Relaxed structures: amorphous Zr65Y21La14 oxide

A learned potential made each cell by melting and quenching, and DFT then relaxed it at 0 K.

A cell of the glass, with its volume free (La5O64Y7Zr23), relaxed in r2SCAN+rVV10:
99
Lattice="11.0772 0 0 0 11.0772 0 0 0 11.0772" pbc="T T T"
Y 8.446 10.913 0.003
O 8.474 8.658 0.17
O 0.21 8.293 0.41
Zr 0.784 10.269 0.415
O 0.315 2.841 0.542
O 6.874 3.036 0.461
Zr 1.515 4.515 0.725
O 4.2 0.196 0.851
O 10.948 5.722 0.926
O 8.887 1.875 1.169
O 8.36 5.933 1.204
O 5.614 8.855 1.205
O 6.714 0.486 1.338
O 2.231 6.567 1.382
O 5.27 5.719 1.451
O 10.138 10.701 1.566
O 1.393 0.729 1.748
Zr 3.084 1.841 1.711
Zr 4.125 7.357 1.73
O 5.054 2.515 2.034
Y 7.568 7.98 2.068
O 1.935 9.32 2.063
Zr 10.523 1.555 2.244
O 2.696 3.8 2.264
Zr 7.225 2.176 2.445
Zr 0.767 7.647 2.393
Zr 5.296 10.566 2.532
Zr 9.832 5.276 2.66
O 9.78 7.643 2.672
Zr 4.734 4.385 3.046
O 10.299 3.422 3.178
O 4.279 8.906 3.357
O 7.103 9.64 3.413
O 3.497 0.605 3.475
O 0.553 5.944 3.531
O 6.708 4.037 3.643
O 3.96 6.164 3.639
O 8.652 1.343 3.791
Zr 1.73 10.578 3.797
O 6.045 0.936 3.914
O 6.703 6.957 3.906
O 0.375 0.931 4.121
O 9.047 5.669 4.432
O 0.945 8.707 4.352
O 3.981 3.412 4.707
Zr 5.288 8.028 4.87
Zr 7.607 10.985 4.891
La 9.839 7.89 5.077
La 2.088 5.174 5.287
Zr 7.318 5.366 5.262
Zr 4.014 1.537 5.457
La 10.175 2.497 5.545
O 9.282 10.035 5.657
O 2.493 10.513 5.734
O 3.537 7.57 5.877
O 6.084 9.648 5.869
O 8.115 3.875 6.339
O 0.296 4.2 6.337
O 5.955 6.633 6.389
O 0.533 6.937 6.368
Zr 1.738 8.547 6.46
O 5.512 1.329 6.698
O 8.52 6.725 6.717
O 7.874 0.623 6.859
O 2.787 2.046 6.881
O 3.33 5.085 7.361
O 0.346 9.675 7.436
O 10.695 1.276 7.49
Y 10.179 5.484 7.713
Zr 4.246 6.781 7.745
Zr 9.572 10.664 7.723
Zr 5.92 10.617 7.753
Y 1.853 0.288 8.032
La 7.389 2.584 8.104
Zr 7.243 7.484 8.132
O 2.609 7.907 8.204
O 8.038 9.377 8.339
O 5.464 8.635 8.388
O 4.016 10.856 8.361
Y 3.178 3.367 8.772
O 9.585 3.707 8.924
O 5.789 6.096 8.865
O 1.443 2.081 9.211
O 8.75 1.116 9.28
O 5.412 3.091 9.3
O 10.915 6.713 9.334
O 8.3 6.397 9.46
Zr 10.583 2.144 9.649
O 6.24 0.227 9.755
O 10.725 11.001 9.957
O 2.213 5.023 10.07
Y 1.797 7.36 10.138
O 2.178 9.806 10.136
Y 4.378 9.631 10.263
La 6.607 5.124 10.734
O 3.914 7.573 10.778
Zr 5.441 1.771 10.915
O 3.451 2.508 10.942
Zr 9.645 7.042 10.882

A cell of the glass, with its volume free (La5O64Y7Zr23), relaxed in r2SCAN+rVV10:
99
Lattice="10.9991 0 0 0 10.9991 0 0 0 10.9991" pbc="T T T"
La 5.57 6.887 0.383
O 4.127 10.771 0.371
O 7.075 2.295 0.533
O 1.774 10.3 0.506
Zr 0.32 3.496 0.698
O 6.301 9.284 0.668
O 8.557 5.537 0.758
O 4.352 2.264 0.943
O 5.814 4.596 0.886
O 0.542 8.033 0.853
O 8.848 8.708 0.961
Zr 5.907 0.515 1.143
Zr 2.591 1.132 1.144
Zr 2.183 6.542 1.181
Zr 8.027 3.739 1.503
O 10.726 10.735 1.678
O 7.785 0.151 1.832
Y 9.982 6.846 1.885
O 1.726 2.7 2.128
O 0.689 5.253 2.067
O 3.723 5.845 2.209
O 9.843 3.104 2.399
O 2.779 8.183 2.373
Zr 7.37 9.125 2.524
Zr 1.259 9.47 2.544
Y 4.684 3.921 2.647
O 6.154 7.474 2.728
O 2.618 0.063 3.014
O 5.566 10.484 3.022
Y 9.495 0.82 3.173
O 6.971 3.628 3.257
O 8.637 7.428 3.51
O 0.258 7.823 3.466
Y 0.687 3.63 3.835
Y 4.224 7.359 3.764
O 4.777 2.067 3.912
O 8.452 9.976 4.077
O 0.114 10.212 4.133
Zr 4.164 0.149 4.469
O 5.031 5.168 4.463
Zr 9.879 8.582 4.723
O 10.949 1.776 4.756
O 8.146 1.492 4.971
La 7.339 6.104 4.995
Zr 6.443 2.537 5.05
O 10.31 4.654 5.179
O 2.658 6.777 5.211
O 4.097 9.201 5.165
O 2.241 4.146 5.352
Zr 0.783 0.183 5.78
O 2.683 0.754 5.886
O 7.57 3.961 6.025
O 7.385 8.319 6.016
O 5.699 0.63 6.081
Zr 3.854 4.969 6.132
Y 0.768 5.852 6.21
Y 7.797 10.567 6.174
O 10.163 7.365 6.275
O 5.101 6.818 6.389
O 9.935 9.96 6.473
La 9.676 2.876 6.603
O 5.172 3.435 6.607
O 1.519 9.178 6.601
Zr 3.262 8.141 6.681
O 0.159 1.166 7.405
O 7.538 6.071 7.557
O 2.796 6.179 7.574
Zr 6.347 7.802 7.709
O 7.787 1.328 7.804
Zr 10.894 8.666 7.829
O 0.654 4.093 7.854
Zr 6.648 4.198 7.922
O 6.836 9.815 8.148
Zr 5.707 0.646 8.231
La 2.13 1.886 8.212
O 0.426 6.763 8.386
O 4.351 8.601 8.36
O 3.295 3.778 8.672
O 3.811 0.267 8.765
O 8.423 3.737 8.766
O 5.834 2.563 9.119
Zr 1.806 5.219 9.084
O 5.566 5.261 9.308
O 1.168 9.584 9.251
La 9.228 5.992 9.409
O 9.592 8.572 9.4
O 7.106 7.601 9.675
Zr 8.209 1.804 9.838
Zr 3.163 9.57 10.014
O 9.27 0.049 10.135
O 6.629 0.302 10.124
Zr 7.742 9.49 10.215
Zr 4.608 3.769 10.337
O 0.291 5.199 10.532
O 1.506 2.115 10.621
O 3.293 7.678 10.747
O 9.557 2.905 10.922
O 2.936 4.963 10.903
Zr 10.772 9.773 10.895

A cell of the glass, with its volume free (La4O64Y8Zr23), relaxed in r2SCAN+rVV10:
99
Lattice="10.8623 0 0 0 10.8623 0 0 0 10.8623" pbc="T T T"
Y 7.274 10.332 0.261
La 8.221 6.855 0.419
O 5.479 2.542 0.556
O 5.554 5.505 0.592
O 10.642 4.789 0.681
O 10.761 7.62 0.825
Zr 1.238 6.091 0.9
O 3.299 0.928 1.007
Zr 4.656 7.311 1.016
O 6.379 8.335 0.964
O 9.289 0.519 1.086
O 2.59 3.934 1.235
O 2.927 8.478 1.247
Zr 1.626 2.003 1.39
Zr 6.678 4.065 1.483
Zr 10.482 9.663 1.518
O 8.295 2.898 2.019
O 6.764 0.606 2.263
O 1.159 0.165 2.42
Zr 4.829 1.355 2.37
O 7.731 5.601 2.509
O 10.785 2.28 2.572
O 4.137 6.33 2.827
O 1.32 5.592 2.949
O 4.555 10.245 2.93
Zr 8.791 1.106 3.036
O 5.265 3.482 3.003
La 9.961 4.441 3.011
O 8.7 9.773 3.021
Zr 3.325 4.482 3.125
O 0.386 8.691 3.203
Y 2.541 9.457 3.185
O 2.701 2.358 3.341
Y 6.354 10.013 4.213
O 6.319 7.758 4.32
Zr 1.045 1.508 4.434
O 9.54 6.945 4.371
O 5.208 1.358 4.5
O 10.247 0.312 4.594
Zr 7.61 6.214 4.592
O 8.288 4.121 4.725
Zr 9.824 9.073 4.651
O 7.746 1.347 4.834
O 2.692 7.981 4.829
O 0.008 3.138 4.935
Y 0.945 6.546 5.021
O 2.937 5.038 5.071
O 5.868 5.127 5.067
Zr 6.369 3.114 5.187
Y 4.538 6.889 5.171
O 2.323 10.765 5.158
O 8.145 9.174 5.909
O 4.844 9.884 5.943
O 0.429 8.57 6.013
Zr 4.036 1.041 6.145
O 2.219 2.191 6.289
O 10.448 5.272 6.327
O 4.663 3.058 6.366
Zr 9.485 3.46 6.394
Zr 2.313 9.153 6.521
O 7.75 6.21 6.712
Zr 2.972 4.137 6.934
O 7.476 3.129 6.966
O 1.829 6.218 7.147
O 4.001 7.942 7.212
La 8.278 0.421 7.286
O 10.208 1.766 7.44
O 5.698 0.785 7.496
Zr 8.192 7.932 7.749
O 3.102 10.745 7.825
Zr 5.058 9.61 8.109
O 9.668 9.449 8.159
O 1.401 3.848 8.297
O 3.956 5.254 8.303
Zr 0.149 5.449 8.251
Y 1.442 1.644 8.377
O 6.981 9.394 8.44
O 9.378 4.161 8.457
Zr 7.387 4.872 8.537
O 1.757 8.748 8.524
Zr 3.004 6.977 8.825
O 9.602 6.914 8.868
O 3.581 2.354 8.994
O 5.886 3.767 9.08
O 7.064 6.765 9.151
Zr 5.602 1.774 9.286
Zr 10.801 8.551 9.538
O 7.626 1.224 9.596
O 1.092 6.616 9.663
O 4.285 8.342 9.746
O 5.147 10.748 10.014
Y 4.025 4.169 10.305
O 0.799 2.001 10.443
Y 3.012 10.029 10.547
La 9.383 2.601 10.586
O 7.88 4.488 10.63
O 0.785 10.032 10.697
O 3.163 6.162 10.802
O 9.021 9.059 10.814

A cell of the glass, with its volume free (La5O62Y7Zr22), relaxed in r2SCAN+rVV10:
96
Lattice="10.8031 0 0 0 10.8031 0 0 0 10.8031" pbc="T T T"
O 8.523 4.308 0.197
O 2.484 6.447 0.3
Zr 4.798 2.967 0.438
O 2.811 0.87 0.645
O 2.857 3.823 0.557
O 10.102 7.941 0.778
Y 1.185 2.363 0.861
O 0.24 10.682 0.87
O 6.466 1.723 0.952
Zr 9.984 5.85 1.02
O 5.468 7.097 1.092
O 8.095 6.455 1.306
La 7.678 8.654 1.29
O 9.624 1.977 1.438
O 6.168 4.334 1.598
O 0.495 4.308 1.677
Zr 7.89 3.05 1.791
Zr 2.179 10.124 1.753
O 3.408 8.496 1.925
Zr 2.278 5.398 1.982
O 8.271 10.629 2.479
O 4.305 2.663 2.617
O 0.757 6.682 2.602
La 5.768 0.573 3.009
O 1.089 1.677 3.02
O 8.809 4.602 3.021
O 4.015 5.663 3.023
Zr 10 0.367 3.214
Zr 4.73 7.594 3.224
O 3.286 0.104 3.302
O 6.134 9.023 3.277
O 0.883 9.654 3.409
O 6.86 2.695 3.553
O 8.74 7.744 3.597
Zr 5.554 4.325 3.737
O 2.227 4.21 3.811
O 6.373 6.299 3.769
Zr 2.897 2.102 3.997
La 10.757 3.706 4.043
Zr 10.68 7.895 3.99
O 9.41 1.865 4.322
Zr 8.209 5.932 4.53
O 3.587 8.38 4.803
O 10.391 5.917 4.93
O 9.51 9.87 4.911
O 6.642 0.389 5.118
O 4.406 3.217 5.156
Y 7.399 9.208 5.185
Zr 2.325 9.946 5.361
O 7.141 4.443 5.491
O 3.356 0.876 5.6
Y 7.682 2.206 5.712
O 1.663 2.972 5.825
Zr 2.967 4.764 5.786
O 4.673 5.804 5.847
O 0.595 8.359 5.865
O 0.676 0.426 6.143
O 8.592 7.049 6.315
O 2.151 6.208 6.938
Zr 10.24 9.809 6.907
Y 10.762 6.412 7.048
Y 4.031 7.732 6.97
O 6.219 8.062 6.951
Zr 4.211 1.949 7.149
O 9.35 2.529 7.233
O 2.633 9.43 7.253
Zr 0.612 2.144 7.403
O 6.18 2.545 7.365
O 8.232 9.787 7.359
Y 5.904 4.717 7.498
O 3.728 4.008 7.575
O 4.778 0.127 7.745
O 0.26 4.315 7.751
Zr 7.828 7.828 8.08
O 2.394 1.751 8.245
O 10.134 8.145 8.383
O 7.832 5.376 8.565
O 10.785 10.795 8.773
Zr 9.33 3.914 9.013
O 4.078 6.843 8.97
La 6.478 0.453 9.169
La 2.395 5.047 9.252
Y 3.121 10.769 9.291
O 4.632 1.837 9.629
O 8.221 2.127 9.584
O 0.086 2.532 9.709
O 5.381 4.461 9.891
O 10.538 5.567 9.914
O 7.021 7.564 9.865
Zr 0.012 9.047 10.154
O 4.856 9.672 10.284
O 8.67 9.992 10.259
Zr 9.583 0.976 10.38
O 2.046 9.099 10.46
Zr 4.023 7.885 10.715
Zr 6.788 5.688 10.762

A cell of the glass, with its volume free (La5O62Y7Zr22), relaxed in r2SCAN+rVV10:
96
Lattice="10.9125 0 0 0 10.9125 0 0 0 10.9125" pbc="T T T"
O 5.883 2.387 0.094
Zr 1.927 8.94 0.222
O 4.313 4.897 0.418
O 9.241 0.597 0.556
O 0.688 1.975 0.576
O 0.157 4.597 0.617
Zr 2.147 3.423 0.689
Zr 9.003 4.493 0.859
Zr 7.326 1.109 1.04
O 7.098 5.206 1.175
O 3.653 9.817 1.16
O 0.331 9.994 1.246
Zr 5.402 3.816 1.722
Y 3.489 6.555 1.741
O 5.564 7.946 1.669
Zr 7.44 7.156 1.894
O 3.645 2.732 2.002
O 1.744 7.809 1.963
Zr 10.79 0.896 2.105
O 2.073 4.75 2.39
O 9.416 6.149 2.407
O 6.976 2.658 2.456
O 9.559 3.238 2.476
O 8.459 8.895 2.46
O 6.495 10.808 2.509
Zr 4.792 9.735 2.826
O 4.712 5.186 3.038
La 10.709 8.262 2.968
O 8.971 0.787 3.2
Y 0.084 4.639 3.264
O 0.99 2.4 3.451
O 6.678 6.634 3.743
O 3.942 7.965 3.68
O 0.597 10.692 3.823
Zr 3.079 3.442 3.916
Zr 8.244 2.582 4.01
O 3.647 10.837 3.978
Zr 7.904 10.071 4.137
O 4.904 2.991 4.44
Zr 4.726 6.424 4.731
O 8.529 4.421 4.934
O 3.026 5.264 4.867
O 8.892 8.057 4.941
O 6.098 9.584 4.853
Y 2.485 9.238 4.994
O 0.871 7.703 5.141
Zr 0.754 1.282 5.249
O 7.238 1.299 5.224
Zr 7.918 6.365 5.3
O 0.393 4.837 5.495
O 2.459 2.315 5.639
La 4.845 1.156 5.721
O 9.899 2.22 5.69
O 8.994 10.433 5.845
O 6.155 6.647 6.244
O 3.523 7.455 6.227
Zr 1.848 6.184 6.322
O 1.059 10.409 6.409
O 3.623 10.055 6.639
Zr 9.867 4.197 6.807
La 10.243 8.691 6.863
Zr 8.303 0.981 7.084
La 5.488 8.834 7.105
O 8.824 5.93 7.172
O 2.956 4.988 7.536
O 3.677 1.378 7.819
O 8.646 2.852 7.858
O 0.667 6.769 7.905
O 6.433 1.109 7.982
O 1.129 1.623 8.118
Zr 2.259 10.785 8.079
O 8.297 8.514 8.178
Zr 2.625 3.125 8.298
O 0.092 4.011 8.446
O 9.434 0.24 8.582
O 4.677 3.361 8.765
O 6.483 5.256 8.904
Zr 7.722 6.777 9.027
O 5.658 7.585 8.965
Y 6.878 3.262 9.111
Y 4.309 5.666 9.256
O 3.96 10.202 9.327
O 1.086 9.816 9.417
Zr 4.756 1.186 9.615
Y 10.324 2.001 9.589
Zr 0.378 5.808 9.758
O 2.175 4.618 9.918
O 9.21 5.648 9.987
O 2.999 2.06 10.216
La 9.495 9.467 10.37
O 3.312 7.475 10.562
O 0.232 7.62 10.635
Y 5.295 8.905 10.635
O 6.382 10.838 10.593
O 8.468 2.895 10.68
O 7.688 7.85 10.826

A cell of the glass, with its volume free (La5O62Y7Zr22), relaxed in r2SCAN+rVV10:
96
Lattice="10.7836 0 0 0 10.7836 0 0 0 10.7836" pbc="T T T"
Zr 9.267 6.297 0.005
O 4.314 0.39 0.09
O 7.662 7.59 0.131
O 10.578 7.846 0.053
Zr 5.916 6.404 0.17
O 4.921 8.279 0.31
Zr 9.553 1.262 0.391
O 0.554 2.282 0.385
O 7.402 4.831 0.392
Zr 2.184 0.684 0.47
La 7.109 9.829 0.452
O 0.367 10.531 0.568
O 4.171 5.506 0.673
O 1.71 4.479 0.824
O 6.63 1.6 1.093
O 3.064 2.215 1.524
O 2.278 7.758 1.563
O 9.118 2.699 1.839
O 9.832 5.435 1.771
O 8.893 10.766 1.872
Zr 4.819 1.155 2.043
Zr 7.185 3.384 2.033
Zr 3.37 4.228 2.011
Zr 0.161 3.742 2.086
O 2.891 10.351 2.149
La 0.035 8.76 2.249
Zr 3.993 8.414 2.292
O 5.178 3.317 2.412
O 5.713 9.97 2.455
O 5.687 7.299 2.763
O 8.514 8.112 2.931
O 0.297 1.954 3.288
O 1.684 4.134 3.429
O 3.656 5.789 3.373
O 7.241 4.881 3.584
Zr 9.156 0.985 3.714
O 7.432 2.093 3.823
O 0.413 6.949 3.806
O 4.042 1.101 3.91
Y 9.061 6.215 3.874
Zr 6.893 8.966 3.942
O 0.514 10.176 4.055
Zr 5.483 5.799 4.349
O 3.403 8.678 4.276
Zr 2.455 10.598 4.329
O 9.845 4.163 4.381
Zr 1.989 6.006 4.616
O 8.507 10.123 4.621
Zr 0.606 2.917 5.102
O 6.657 7.298 5.151
O 5.349 3.916 5.278
O 5.865 10.262 5.285
Y 7.842 3.527 5.537
O 2.077 1.518 5.621
O 9.708 1.77 5.599
Y 5.017 1.817 5.661
O 1.437 4.585 5.947
O 4.053 6.272 5.902
O 9.196 6.79 6.039
La 10.408 8.944 6.028
O 1.576 7.278 6.15
O 2.308 9.892 6.317
Zr 3.413 8.14 6.543
O 6.998 1.598 6.949
O 6.817 4.905 7.084
Zr 6.567 10.283 7.157
O 8.189 9.223 7.291
O 3.978 2.617 7.44
O 9.05 3.7 7.411
La 10.661 5.691 7.419
Y 7.261 7.107 7.363
O 5.394 8.565 7.476
Zr 2.129 0.866 7.589
Y 4.54 4.72 7.58
O 4.196 0.237 7.708
O 0.178 10.72 7.698
Y 9.339 1.506 7.807
O 0.716 2.507 7.916
O 10.773 7.96 8.22
O 3.051 7.748 8.474
O 2.631 4.816 8.847
Zr 7.642 4.149 8.894
O 8.552 5.991 8.882
Zr 4.867 1.658 9.141
O 5.752 6.201 9.051
O 5.761 3.407 9.24
O 6.203 10.734 9.211
Y 4.244 9.347 9.323
Zr 0.063 9.504 9.415
O 2.741 1.892 9.547
O 2.084 10.163 9.483
Zr 1.364 3.514 9.574
O 8.734 2.53 9.739
O 9.117 10.638 9.712
O 0.034 5.136 9.792
La 2.113 6.619 10.349
